Relaxed surfaces of LaPt2Zn9 (I41/amd)

Miller indices refer to the conventional cell with roughly a = 10.7 Å, c = 7.0 Å. A slab's termination, or an adsorbate's site, needn't be the most stable one. Unless it was free, the lattice is the bulk crystal's, which may come from another functional.

A (110) slab with Cl added as an adsorbate (1 Cl, 8 La, 16 Pt and 72 Zn atoms), relaxed in RPBE with the first 50 atoms held:
97
Lattice="7.032 0 0 0 15.3021 0 0 0 30.9421" pbc="T T F"
Zn 4.395 13.389 6.727
La 0.879 13.389 6.888
Zn 5.671 0.57 7.082
Zn 3.119 10.906 7.082
Zn 1.209 1.224 7.583
Zn 6.348 3.079 7.553
Zn 2.442 8.398 7.553
Zn 0.549 10.252 7.583
Zn 3.756 2.417 7.842
Zn 5.034 9.059 7.842
Pt 5.453 11.582 8.222
Pt 3.337 15.197 8.222
Pt 1.572 3.553 8.77
Pt 0.186 7.923 8.77
Zn 6.629 5.286 8.976
Zn 2.161 6.191 8.976
Zn 3.048 12.632 9.113
Zn 5.742 14.146 9.113
Zn 4.013 4.438 9.531
Zn 4.777 7.039 9.531
Zn 0.484 12.054 9.769
Zn 1.274 14.725 9.769
Zn 2.626 1.833 10.504
Zn 6.164 9.643 10.504
La 6.182 1.942 10.561
La 2.608 9.535 10.561
Zn 4.844 12.063 10.879
Zn 3.946 14.716 10.879
Zn 1.226 4.458 11.207
Zn 0.532 7.018 11.207
Zn 5.716 5.168 11.68
Zn 3.074 6.309 11.68
Zn 2.257 12.71 11.697
Zn 6.533 14.069 11.697
Pt 3.591 3.737 12.177
Pt 5.199 7.74 12.177
Pt 7.006 11.534 12.328
Pt 1.784 15.245 12.328
Zn 4.048 1.198 12.899
Zn 4.742 10.278 12.899
Zn 1.327 2.533 12.967
Zn 0.431 8.943 12.967
Zn 5.792 3.248 13.573
Zn 2.998 8.229 13.573
Zn 6.618 0.582 13.656
Zn 2.172 10.894 13.656
La 4.395 13.389 14.141
Zn 4.395 5.738 14.212
Zn 0.879 13.389 14.231
La 0.879 5.738 14.301
Zn 3.099 3.249 14.788
Zn 5.687 8.23 14.784
Zn 2.27 0.582 14.866
Zn 6.511 10.896 14.868
Zn 4.841 1.296 15.472
Zn 0.532 2.64 15.542
Zn 1.226 8.852 15.529
Zn 3.946 10.177 15.477
Pt 5.291 3.885 16.112
Pt 3.491 7.587 16.109
Pt 0.073 0.112 16.284
Pt 1.682 11.386 16.262
Zn 5.771 6.414 16.743
Zn 3.004 5.05 16.77
Zn 6.59 12.828 16.75
Zn 2.192 13.96 16.752
Zn 4.047 12.109 17.221
Zn 4.735 14.668 17.216
Zn 1.301 7.044 17.511
Zn 0.438 4.418 17.561
La 2.669 1.885 17.869
Zn 2.623 9.465 17.937
La 6.119 9.586 17.881
Zn 6.142 2.025 17.952
Zn 4.811 4.433 18.699
Zn 3.989 7.054 18.683
Zn 1.239 12.1 18.893
Zn 0.512 14.693 18.921
Zn 6.55 6.493 19.335
Zn 2.22 5.021 19.366
Zn 5.67 12.93 19.447
Zn 3.111 13.829 19.45
Pt 5.098 0.255 19.646
Pt 3.672 11.209 19.651
Pt 1.868 7.596 20.129
Pt 6.907 3.968 20.24
Zn 0.205 1.408 20.619
Zn 1.485 10.104 20.611
Zn 4.755 2.619 20.794
Zn 4.023 8.869 20.808
Zn 2.857 0.697 20.874
Zn 5.906 10.737 20.895
Zn 2.151 3.162 21.235
Zn 6.601 8.248 21.339
La 4.31 5.757 21.705
Zn 0.821 5.841 21.777
Cl 2.492 5.508 23.77

A (110) slab with Cl added as an adsorbate (1 Cl, 8 La, 16 Pt and 72 Zn atoms), relaxed in RPBE with the first 50 atoms held:
97
Lattice="7.032 0 0 0 15.3021 0 0 0 30.9421" pbc="T T F"
Zn 4.395 13.389 6.727
La 0.879 13.389 6.888
Zn 5.671 0.57 7.082
Zn 3.119 10.906 7.082
Zn 1.209 1.224 7.583
Zn 6.348 3.079 7.553
Zn 2.442 8.398 7.553
Zn 0.549 10.252 7.583
Zn 3.756 2.417 7.842
Zn 5.034 9.059 7.842
Pt 5.453 11.582 8.222
Pt 3.337 15.197 8.222
Pt 1.572 3.553 8.77
Pt 0.186 7.923 8.77
Zn 6.629 5.286 8.976
Zn 2.161 6.191 8.976
Zn 3.048 12.632 9.113
Zn 5.742 14.146 9.113
Zn 4.013 4.438 9.531
Zn 4.777 7.039 9.531
Zn 0.484 12.054 9.769
Zn 1.274 14.725 9.769
Zn 2.626 1.833 10.504
Zn 6.164 9.643 10.504
La 6.182 1.942 10.561
La 2.608 9.535 10.561
Zn 4.844 12.063 10.879
Zn 3.946 14.716 10.879
Zn 1.226 4.458 11.207
Zn 0.532 7.018 11.207
Zn 5.716 5.168 11.68
Zn 3.074 6.309 11.68
Zn 2.257 12.71 11.697
Zn 6.533 14.069 11.697
Pt 3.591 3.737 12.177
Pt 5.199 7.74 12.177
Pt 7.006 11.534 12.328
Pt 1.784 15.245 12.328
Zn 4.048 1.198 12.899
Zn 4.742 10.278 12.899
Zn 1.327 2.533 12.967
Zn 0.431 8.943 12.967
Zn 5.792 3.248 13.573
Zn 2.998 8.229 13.573
Zn 6.618 0.582 13.656
Zn 2.172 10.894 13.656
La 4.395 13.389 14.141
Zn 4.395 5.738 14.212
Zn 0.879 13.389 14.231
La 0.879 5.738 14.301
Zn 3.102 3.246 14.787
Zn 5.688 8.231 14.787
Zn 2.276 0.58 14.868
Zn 6.514 10.897 14.868
Zn 4.841 1.295 15.477
Zn 0.535 2.629 15.534
Zn 1.223 8.847 15.534
Zn 3.949 10.182 15.477
Pt 5.301 3.885 16.104
Pt 3.489 7.591 16.104
Pt 0.075 0.101 16.274
Pt 1.683 11.376 16.274
Zn 3.017 5.056 16.748
Zn 5.773 6.42 16.748
Zn 6.592 12.824 16.75
Zn 2.198 13.955 16.75
Zn 4.05 12.111 17.229
Zn 4.741 14.668 17.229
Zn 0.452 4.429 17.523
Zn 1.306 7.048 17.523
La 2.668 1.883 17.882
Zn 6.157 2.014 17.947
Zn 2.633 9.463 17.947
La 6.122 9.594 17.882
Zn 4.794 4.418 18.681
Zn 3.996 7.059 18.681
Zn 1.258 12.1 18.896
Zn 0.5 14.678 18.896
Zn 2.257 5.008 19.335
Zn 6.533 6.469 19.335
Zn 5.678 12.935 19.466
Zn 3.113 13.843 19.466
Pt 5.101 0.263 19.659
Pt 3.689 11.213 19.659
Pt 6.908 3.875 20.128
Pt 1.882 7.602 20.128
Zn 0.245 1.361 20.637
Zn 1.513 10.116 20.637
Zn 4.743 2.614 20.795
Zn 4.047 8.862 20.795
Zn 2.872 0.727 20.919
Zn 5.919 10.75 20.919
Zn 2.151 3.22 21.3
Zn 6.639 8.256 21.3
Zn 0.879 5.738 21.611
La 4.395 5.738 21.826
Cl 4.395 5.738 24.425

A (110) slab with OH added as an adsorbate (1 H, 8 La, 1 O, 16 Pt and 72 Zn atoms), relaxed in RPBE with the first 50 atoms held:
98
Lattice="7.032 0 0 0 15.3021 0 0 0 30.9421" pbc="T T F"
Zn 4.395 13.389 6.727
La 0.879 13.389 6.888
Zn 5.671 0.57 7.082
Zn 3.119 10.906 7.082
Zn 1.209 1.224 7.583
Zn 6.348 3.079 7.553
Zn 2.442 8.398 7.553
Zn 0.549 10.252 7.583
Zn 3.756 2.417 7.842
Zn 5.034 9.059 7.842
Pt 5.453 11.582 8.222
Pt 3.337 15.197 8.222
Pt 1.572 3.553 8.77
Pt 0.186 7.923 8.77
Zn 6.629 5.286 8.976
Zn 2.161 6.191 8.976
Zn 3.048 12.632 9.113
Zn 5.742 14.146 9.113
Zn 4.013 4.438 9.531
Zn 4.777 7.039 9.531
Zn 0.484 12.054 9.769
Zn 1.274 14.725 9.769
Zn 2.626 1.833 10.504
Zn 6.164 9.643 10.504
La 6.182 1.942 10.561
La 2.608 9.535 10.561
Zn 4.844 12.063 10.879
Zn 3.946 14.716 10.879
Zn 1.226 4.458 11.207
Zn 0.532 7.018 11.207
Zn 5.716 5.168 11.68
Zn 3.074 6.309 11.68
Zn 2.257 12.71 11.697
Zn 6.533 14.069 11.697
Pt 3.591 3.737 12.177
Pt 5.199 7.74 12.177
Pt 7.006 11.534 12.328
Pt 1.784 15.245 12.328
Zn 4.048 1.198 12.899
Zn 4.742 10.278 12.899
Zn 1.327 2.533 12.967
Zn 0.431 8.943 12.967
Zn 5.792 3.248 13.573
Zn 2.998 8.229 13.573
Zn 6.618 0.582 13.656
Zn 2.172 10.894 13.656
La 4.395 13.389 14.141
Zn 4.395 5.738 14.212
Zn 0.879 13.389 14.231
La 0.879 5.738 14.301
Zn 3.1 3.247 14.785
Zn 5.689 8.229 14.785
Zn 2.273 0.58 14.867
Zn 6.514 10.898 14.867
Zn 4.843 1.296 15.474
Zn 0.531 2.633 15.534
Zn 1.225 8.848 15.534
Zn 3.947 10.18 15.475
Pt 5.297 3.887 16.105
Pt 3.49 7.59 16.105
Pt 0.075 0.107 16.282
Pt 1.682 11.377 16.274
Zn 3.013 5.056 16.751
Zn 5.774 6.421 16.75
Zn 6.592 12.827 16.751
Zn 2.196 13.955 16.751
Zn 4.052 12.111 17.221
Zn 4.736 14.668 17.221
Zn 0.444 4.432 17.53
Zn 1.312 7.049 17.53
La 2.663 1.888 17.867
Zn 6.151 2.02 17.949
Zn 2.635 9.464 17.943
La 6.124 9.591 17.871
Zn 4.791 4.423 18.685
Zn 3.998 7.058 18.686
Zn 1.248 12.095 18.902
Zn 0.507 14.682 18.906
Zn 2.249 5.003 19.338
Zn 6.536 6.476 19.335
Zn 5.677 12.939 19.463
Zn 3.109 13.836 19.46
Pt 5.093 0.26 19.653
Pt 3.692 11.214 19.653
Pt 6.89 3.885 20.146
Pt 1.898 7.592 20.147
Zn 0.229 1.364 20.627
Zn 1.52 10.109 20.625
Zn 4.726 2.612 20.79
Zn 4.059 8.865 20.796
Zn 2.849 0.724 20.886
Zn 5.934 10.747 20.889
Zn 2.137 3.209 21.291
Zn 6.645 8.263 21.299
Zn 0.867 5.745 21.614
La 4.386 5.738 21.908
O 4.305 5.711 24.021
H 4.23 5.676 24.985

A (110) slab with OH added as an adsorbate (1 H, 8 La, 1 O, 16 Pt and 72 Zn atoms), relaxed in RPBE with the first 50 atoms held:
98
Lattice="7.032 0 0 0 15.3021 0 0 0 30.9421" pbc="T T F"
Zn 4.395 13.389 6.727
La 0.879 13.389 6.888
Zn 5.671 0.57 7.082
Zn 3.119 10.906 7.082
Zn 1.209 1.224 7.583
Zn 6.348 3.079 7.553
Zn 2.442 8.398 7.553
Zn 0.549 10.252 7.583
Zn 3.756 2.417 7.842
Zn 5.034 9.059 7.842
Pt 5.453 11.582 8.222
Pt 3.337 15.197 8.222
Pt 1.572 3.553 8.77
Pt 0.186 7.923 8.77
Zn 6.629 5.286 8.976
Zn 2.161 6.191 8.976
Zn 3.048 12.632 9.113
Zn 5.742 14.146 9.113
Zn 4.013 4.438 9.531
Zn 4.777 7.039 9.531
Zn 0.484 12.054 9.769
Zn 1.274 14.725 9.769
Zn 2.626 1.833 10.504
Zn 6.164 9.643 10.504
La 6.182 1.942 10.561
La 2.608 9.535 10.561
Zn 4.844 12.063 10.879
Zn 3.946 14.716 10.879
Zn 1.226 4.458 11.207
Zn 0.532 7.018 11.207
Zn 5.716 5.168 11.68
Zn 3.074 6.309 11.68
Zn 2.257 12.71 11.697
Zn 6.533 14.069 11.697
Pt 3.591 3.737 12.177
Pt 5.199 7.74 12.177
Pt 7.006 11.534 12.328
Pt 1.784 15.245 12.328
Zn 4.048 1.198 12.899
Zn 4.742 10.278 12.899
Zn 1.327 2.533 12.967
Zn 0.431 8.943 12.967
Zn 5.792 3.248 13.573
Zn 2.998 8.229 13.573
Zn 6.618 0.582 13.656
Zn 2.172 10.894 13.656
La 4.395 13.389 14.141
Zn 4.395 5.738 14.212
Zn 0.879 13.389 14.231
La 0.879 5.738 14.301
Zn 3.1 3.254 14.788
Zn 5.688 8.227 14.785
Zn 2.273 0.581 14.864
Zn 6.511 10.894 14.866
Zn 4.838 1.293 15.464
Zn 0.533 2.64 15.546
Zn 1.226 8.849 15.527
Zn 3.946 10.174 15.477
Pt 5.289 3.88 16.123
Pt 3.491 7.583 16.109
Pt 0.073 0.097 16.266
Pt 1.681 11.382 16.264
Zn 5.771 6.411 16.749
Zn 3.008 5.048 16.782
Zn 6.589 12.823 16.75
Zn 2.193 13.957 16.753
Zn 4.047 12.107 17.22
Zn 4.736 14.666 17.215
Zn 1.298 7.038 17.506
Zn 0.426 4.404 17.59
La 2.677 1.886 17.857
Zn 6.13 2.002 17.925
Zn 2.626 9.466 17.938
La 6.121 9.587 17.879
Zn 4.827 4.429 18.72
Zn 3.989 7.055 18.686
Zn 1.237 12.11 18.891
Zn 0.51 14.709 18.917
Zn 6.554 6.508 19.349
Zn 2.208 5.034 19.366
Zn 5.669 12.943 19.444
Zn 3.111 13.834 19.448
Pt 5.093 0.268 19.644
Pt 3.673 11.217 19.652
Pt 1.861 7.625 20.112
Pt 6.899 4.029 20.33
Zn 0.192 1.447 20.592
Zn 1.486 10.127 20.618
Zn 4.755 2.628 20.815
Zn 4.029 8.877 20.806
Zn 2.849 0.702 20.859
Zn 5.905 10.752 20.897
Zn 2.152 3.155 21.21
Zn 6.609 8.271 21.358
La 4.285 5.769 21.732
Zn 0.884 5.895 21.84
O 2.563 5.621 23.263
H 2.275 5.029 23.976

A (110) slab (8 La, 16 Pt and 72 Zn atoms), relaxed in RPBE with the first 50 atoms held:
96
Lattice="7.032 0 0 0 15.3021 0 0 0 30.9421" pbc="T T F"
Zn 4.395 13.389 6.727
La 0.879 13.389 6.888
Zn 5.671 0.57 7.082
Zn 3.119 10.906 7.082
Zn 1.209 1.224 7.583
Zn 6.348 3.079 7.553
Zn 2.442 8.398 7.553
Zn 0.549 10.252 7.583
Zn 3.756 2.417 7.842
Zn 5.034 9.059 7.842
Pt 5.453 11.582 8.222
Pt 3.337 15.197 8.222
Pt 1.572 3.553 8.77
Pt 0.186 7.923 8.77
Zn 6.629 5.286 8.976
Zn 2.161 6.191 8.976
Zn 3.048 12.632 9.113
Zn 5.742 14.146 9.113
Zn 4.013 4.438 9.531
Zn 4.777 7.039 9.531
Zn 0.484 12.054 9.769
Zn 1.274 14.725 9.769
Zn 2.626 1.833 10.504
Zn 6.164 9.643 10.504
La 6.182 1.942 10.561
La 2.608 9.535 10.561
Zn 4.844 12.063 10.879
Zn 3.946 14.716 10.879
Zn 1.226 4.458 11.207
Zn 0.532 7.018 11.207
Zn 5.716 5.168 11.68
Zn 3.074 6.309 11.68
Zn 2.257 12.71 11.697
Zn 6.533 14.069 11.697
Pt 3.591 3.737 12.177
Pt 5.199 7.74 12.177
Pt 7.006 11.534 12.328
Pt 1.784 15.245 12.328
Zn 4.048 1.198 12.899
Zn 4.742 10.278 12.899
Zn 1.327 2.533 12.967
Zn 0.431 8.943 12.967
Zn 5.792 3.248 13.573
Zn 2.998 8.229 13.573
Zn 6.618 0.582 13.656
Zn 2.172 10.894 13.656
La 4.395 13.389 14.141
Zn 4.395 5.738 14.212
Zn 0.879 13.389 14.231
La 0.879 5.738 14.301
Zn 3.105 3.245 14.786
Zn 5.685 8.232 14.786
Zn 2.276 0.579 14.869
Zn 6.514 10.898 14.869
Zn 4.841 1.296 15.476
Zn 0.533 2.631 15.539
Zn 1.224 8.846 15.539
Zn 3.949 10.18 15.477
Pt 5.303 3.891 16.111
Pt 3.487 7.585 16.111
Pt 0.074 0.094 16.267
Pt 1.684 11.384 16.265
Zn 3.015 5.054 16.754
Zn 5.775 6.423 16.754
Zn 6.592 12.821 16.761
Zn 2.198 13.958 16.76
Zn 4.048 12.108 17.236
Zn 4.742 14.67 17.236
Zn 0.432 4.417 17.56
Zn 1.326 7.06 17.561
La 2.662 1.883 17.882
Zn 6.141 1.998 17.942
Zn 2.649 9.48 17.941
La 6.128 9.594 17.883
Zn 4.791 4.401 18.676
Zn 3.998 7.077 18.676
Zn 1.259 12.091 18.91
Zn 0.501 14.685 18.914
Zn 2.224 4.982 19.333
Zn 6.565 6.494 19.333
Zn 5.677 12.935 19.461
Zn 3.114 13.842 19.462
Pt 5.095 0.269 19.673
Pt 3.696 11.206 19.674
Pt 6.864 3.921 20.212
Pt 1.927 7.555 20.213
Zn 0.243 1.399 20.614
Zn 1.515 10.078 20.615
Zn 2.84 0.745 20.89
Zn 4.729 2.603 20.857
Zn 4.061 8.874 20.858
Zn 5.95 10.73 20.892
Zn 2.161 3.253 21.363
Zn 6.629 8.222 21.365
La 4.393 5.739 21.558
Zn 0.877 5.739 21.704

A (110) slab (8 La, 16 Pt and 72 Zn atoms), relaxed in r2SCAN:
96
Lattice="6.8877 0 0 0 14.9581 0 0 0 30.5981" pbc="T T F"
Zn 2.583 9.349 8.088
La 6.027 9.349 8.095
Zn 3.845 6.91 8.393
Zn 1.321 11.788 8.393
Zn 4.517 4.47 8.807
Zn 6.354 6.274 8.827
Zn 5.7 12.424 8.827
Zn 0.648 14.228 8.807
Zn 1.996 5.081 9.056
Zn 3.17 13.617 9.056
Pt 1.566 7.525 9.504
Pt 3.6 11.172 9.504
Pt 6.741 3.996 9.968
Pt 5.312 14.701 9.968
Zn 0.388 1.413 10.195
Zn 4.777 2.327 10.195
Zn 3.907 8.633 10.333
Zn 1.259 10.065 10.333
Zn 2.937 0.622 10.692
Zn 2.229 3.118 10.692
Zn 6.41 8.065 10.961
Zn 5.643 10.633 10.961
La 4.319 5.601 11.712
Zn 0.857 5.723 11.656
Zn 4.309 12.975 11.656
La 0.847 13.097 11.712
Zn 2.145 8.076 12.066
Zn 3.021 10.621 12.066
Zn 5.695 0.624 12.349
Zn 6.358 3.115 12.349
Zn 1.293 1.305 12.789
Zn 3.872 2.434 12.789
Zn 4.674 8.681 12.84
Zn 0.491 10.017 12.84
Pt 1.779 3.828 13.281
Pt 3.387 14.87 13.281
Pt 0.019 7.543 13.473
Pt 5.147 11.155 13.473
Zn 2.232 6.306 14.026
Zn 2.934 12.392 14.026
Zn 6.459 5.005 14.072
Zn 5.594 13.693 14.072
Zn 3.942 4.317 14.648
Zn 1.224 14.38 14.648
Zn 4.754 6.897 14.758
Zn 0.412 11.801 14.758
Zn 2.583 1.87 15.248
La 2.583 9.349 15.233
Zn 6.027 9.349 15.35
La 6.027 1.87 15.365
Zn 1.31 4.322 15.84
Zn 3.855 14.376 15.84
Zn 0.498 6.901 15.95
Zn 4.668 11.796 15.95
Zn 3.016 6.214 16.526
Zn 2.15 12.484 16.526
Zn 5.676 4.913 16.572
Zn 6.378 13.785 16.572
Pt 1.703 0.064 17.125
Pt 3.463 3.676 17.125
Pt 5.223 7.391 17.317
Pt 6.831 11.307 17.317
Zn 3.935 1.202 17.758
Zn 1.23 2.538 17.758
Zn 0.428 8.784 17.809
Zn 4.737 9.913 17.809
Zn 2.914 8.103 18.249
Zn 2.252 10.594 18.249
Zn 6.465 0.597 18.532
Zn 5.589 3.142 18.532
Zn 4.301 5.496 18.942
La 0.875 5.618 18.886
La 4.291 13.08 18.886
Zn 0.865 13.202 18.942
Zn 2.199 0.586 19.637
Zn 2.967 3.154 19.637
Zn 5.673 8.101 19.907
Zn 6.381 10.597 19.907
Zn 4.703 1.154 20.265
Zn 0.463 2.586 20.265
Zn 1.333 8.892 20.403
Zn 3.832 9.806 20.403
Pt 3.298 7.222 20.63
Pt 1.868 11.475 20.63
Pt 0.156 0.046 21.094
Pt 5.01 3.693 21.094
Zn 5.44 6.138 21.543
Zn 6.613 12.56 21.543
Zn 2.91 4.945 21.771
Zn 1.073 6.749 21.791
Zn 4.092 11.949 21.791
Zn 2.256 13.753 21.771
Zn 0.401 4.308 22.206
Zn 4.765 14.389 22.206
La 2.583 1.87 22.503
Zn 6.027 1.87 22.51

A (110) slab (4 La, 8 Pt and 36 Zn atoms), relaxed in r2SCAN with the first 20 atoms held:
48
Lattice="6.8877 0 0 3.4439 7.4791 0 0 0 29.9632" pbc="T T F"
Zn 5.641 0.603 12.194
Zn 6.413 3.137 12.194
Zn 1.247 1.235 12.827
Zn 3.919 2.505 12.827
Pt 3.444 0 13.429
Pt 1.722 3.74 13.429
Zn 6.413 4.974 14.032
Zn 9.084 6.244 14.032
Zn 3.919 4.342 14.664
Zn 4.691 6.876 14.664
Zn 2.583 1.87 15.299
La 6.027 1.87 15.299
Zn 8.135 4.342 15.934
Zn 7.363 6.876 15.934
Zn 5.641 4.974 16.566
Zn 2.969 6.244 16.566
Pt 1.722 0 17.169
Pt 3.444 3.74 17.169
Zn 3.919 1.235 17.771
Zn 1.247 2.505 17.771
La 2.583 1.87 8.138
Zn 6.027 1.87 8.205
Zn 4.663 4.344 8.453
Zn 3.947 6.874 8.453
Zn 9.04 5.022 8.896
Zn 6.457 6.196 8.896
Pt 6.934 3.791 9.643
Pt 8.564 7.428 9.643
Zn 7.353 1.204 10.365
Zn 4.7 2.536 10.365
Zn 2.982 0.564 10.938
Zn 2.184 3.176 10.938
La 4.305 5.609 11.633
Zn 7.749 5.609 11.584
Zn 6.378 0.631 18.319
Zn 5.676 3.109 18.319
Zn 4.305 5.609 18.878
La 7.749 5.609 18.926
Zn 2.201 0.649 19.74
Zn 2.965 3.091 19.74
Zn 4.761 1.365 20.418
Zn 7.293 2.375 20.418
Pt 5.233 3.936 20.703
Pt 3.377 7.283 20.703
Zn 3.058 4.894 21.594
Zn 5.551 6.325 21.594
Zn 7.372 4.42 21.938
Zn 8.125 6.799 21.938

A (210) slab (10 La, 20 Pt and 90 Zn atoms), relaxed in r2SCAN with the first 34 atoms held:
120
Lattice="6.8877 0 0 0 23.6509 0 0 0 27.4654" pbc="T T F"
Zn 1.247 0.981 11.588
Zn 2.197 12.806 11.588
Zn 3.919 4.51 12.349
Zn 6.413 16.335 12.349
Pt 3.444 0 12.55
Pt 0 11.825 12.55
Zn 0.475 7.316 12.752
Zn 2.969 19.141 12.752
Zn 4.691 10.844 13.512
Zn 5.641 22.67 13.512
Zn 1.247 4.911 13.553
Zn 2.969 6.916 13.552
Zn 2.197 16.737 13.553
Zn 0.475 18.741 13.552
Zn 2.583 2.365 13.733
La 6.027 2.365 13.733
Pt 5.166 8.278 13.733
Zn 0.861 14.191 13.733
La 4.305 14.191 13.733
Pt 5.166 20.103 13.733
Zn 0.475 9.64 13.914
Zn 2.197 11.644 13.912
Zn 2.969 21.465 13.914
Zn 1.247 23.47 13.912
Zn 5.641 5.711 13.953
Zn 4.691 17.537 13.953
Zn 2.969 9.24 14.714
Zn 0.475 21.065 14.714
Pt 3.444 4.73 14.915
Pt 0 16.556 14.915
Zn 3.919 0.22 15.117
Zn 6.413 12.046 15.117
Zn 1.247 3.749 15.877
Zn 2.197 15.575 15.877
Pt 6.71 2.732 8.219
Zn 2.88 9.665 8.426
Zn 0.555 21.449 8.359
Zn 4.715 1.221 8.643
Zn 2.237 7.203 8.804
Zn 1.248 19.003 8.81
Zn 0.352 9.122 8.881
Zn 5.602 13.057 8.906
Zn 3.085 21.01 8.867
Zn 4.731 7.963 9.045
Zn 5.605 19.783 9.015
Zn 0.388 0.278 9.061
Zn 2.198 2.254 9.084
La 4.555 4.699 9.094
Zn 1.096 4.772 9.092
Zn 3.082 12.113 9.143
Zn 1.282 14.008 9.191
La 5.986 16.569 9.202
Pt 5.111 10.5 9.333
Zn 2.435 16.61 9.258
Pt 5.241 22.34 9.275
Zn 0.585 11.526 9.75
Zn 2.913 23.441 9.782
Pt 6.833 6.908 10.022
Zn 3.796 14.435 10.082
Pt 3.515 18.822 10.075
Zn 6.366 2.577 10.644
Zn 2.217 6.124 11.142
Zn 3.873 2.14 11.173
Zn 6.403 14.011 11.21
Zn 1.26 17.977 11.202
Zn 5.662 0.206 11.278
Zn 4.65 12.088 11.297
Pt 1.748 3.525 11.434
Zn 4.716 6.911 11.538
Zn 6.059 9.396 11.481
La 2.614 9.471 11.5
Pt 1.708 15.335 11.463
Zn 4.314 21.245 11.464
La 0.869 21.312 11.459
Zn 6.458 4.927 11.642
Zn 3.92 16.665 11.562
Zn 5.627 18.747 11.552
Zn 6.458 23.454 15.824
Zn 5.627 9.634 15.913
Zn 3.92 11.716 15.903
Zn 4.716 21.47 15.927
Pt 1.748 1.206 16.031
La 0.869 7.069 16.007
Zn 4.314 7.136 16.001
Pt 1.708 13.046 16.002
La 2.614 18.911 15.965
Zn 6.059 18.985 15.984
Zn 5.662 4.524 16.187
Zn 4.65 16.293 16.169
Zn 3.873 2.59 16.293
Zn 1.26 10.404 16.264
Zn 6.403 14.37 16.256
Zn 2.217 22.257 16.324
Zn 6.366 2.153 16.822
Pt 3.515 9.559 17.391
Zn 3.796 13.946 17.383
Pt 6.833 21.473 17.443
Zn 2.913 4.94 17.684
Zn 0.585 16.855 17.716
Pt 5.111 17.881 18.133
Pt 5.241 6.041 18.191
Zn 2.435 11.771 18.208
La 5.986 11.812 18.263
Zn 1.282 14.373 18.275
Zn 3.082 16.268 18.323
La 4.555 0.031 18.371
Zn 2.198 2.476 18.381
Zn 0.388 4.452 18.404
Zn 4.731 20.418 18.42
Zn 1.096 23.609 18.374
Zn 5.605 8.598 18.45
Zn 3.085 7.371 18.598
Zn 5.602 15.324 18.559
Zn 0.352 19.259 18.585
Zn 1.248 9.378 18.656
Zn 2.237 21.178 18.661
Zn 4.715 3.509 18.823
Zn 2.88 18.716 19.04
Zn 0.555 6.932 19.106
Pt 6.71 1.998 19.246

A (101) slab (4 La, 8 Pt and 36 Zn atoms), relaxed in r2SCAN with the first 17 atoms held:
48
Lattice="8.2339 0 0 1.4404 8.1069 0 0 0 26.616" pbc="T T F"
Pt 3.397 2.846 11.427
Pt 4.117 6.9 11.427
Pt 8.234 6.9 11.427
Zn 4.735 0.518 12.149
Zn 7.539 1.173 12.228
Zn 5.87 3.165 12.228
Zn 1.931 1.034 12.559
Zn 6.193 5.773 12.559
Zn 3.746 4.893 13.024
Zn 2.076 6.885 13.024
La 8.852 3.968 13.592
Zn 3.6 2.433 13.977
Zn 7.862 7.172 13.977
Pt 6.073 1.639 14.313
Zn 0.313 0.846 14.649
Zn 5.724 4.214 14.649
La 4.735 7.418 15.035
La 3.5 6.382 8.132
Zn 1.263 1.673 8.282
Zn 6.706 5.004 8.282
Pt 0.878 4.185 8.659
Zn 3.245 3.274 8.832
Zn 8.629 6.675 8.832
La 6.303 1.832 9.354
Zn 3.155 0.83 9.805
Zn 6.206 7.015 9.805
Zn 4.92 4.638 10.276
Zn 2.03 8.086 10.276
Zn 0.935 2.58 10.712
Zn 7.541 4.522 10.712
Zn 2.065 5.181 10.833
Zn 3.248 4.503 15.53
Zn 1.605 6.463 15.53
Zn 2.01 2.236 15.964
Zn 7.39 5.641 15.964
Zn 6.323 0.163 16.464
Zn 4.663 2.144 16.464
Zn 7.366 2.723 16.472
Pt 0.616 0.349 17.185
Pt 1.2 4.455 17.194
Pt 5.289 4.599 17.185
Zn 3.29 6.207 17.721
Zn 3.017 0.718 18.017
Zn 6.072 6.898 18.017
Zn 3.351 3.447 18.265
Zn 8.817 6.75 18.265
Zn 0.983 2.365 18.582
Zn 7.338 4.608 18.582
